Relaxed point defects in ScPtB4 (Cmmm)

Each is one defect in a periodic cell, named by the atoms that it adds and removes. Nearby atoms may have rearranged, and its site needn't be the most stable one. Unless it was free, the lattice is the bulk crystal's, which may come from another functional.

One interstitial H atom (B16HPt4Sc4), relaxed in r2SCAN with the lattice free:
25
Lattice="-3.624 -4.6904 -3.4955 -3.6731 4.7291 -3.4955 3.6242 4.6904 -3.4952" pbc="T T T"
B -3.636 3.787 -8.765
B -2.009 3.192 -8.703
B -2.173 6.264 -8.742
Pt -5.828 0.202 -7.008
Sc -3.535 1.918 -7.048
Sc -0.148 2.731 -7.048
Pt -2.242 4.856 -6.982
B -1.512 -1.627 -5.255
B -4.486 -0.152 -5.264
B -2.824 0.103 -5.252
B -0.058 0.856 -5.254
B -1.683 1.472 -5.294
B -1.999 3.176 -5.294
B -3.625 3.792 -5.254
B -0.859 4.545 -5.252
B 0.803 4.801 -5.264
B -2.171 6.275 -5.255
Sc -3.626 1.882 -3.576
Sc -0.057 2.766 -3.576
Pt -1.479 -0.244 -3.513
Pt 2.183 4.483 -3.486
H -1.841 2.324 -2.845
B -1.51 -1.615 -1.752
B -0.047 0.861 -1.774
B -1.674 1.457 -1.712
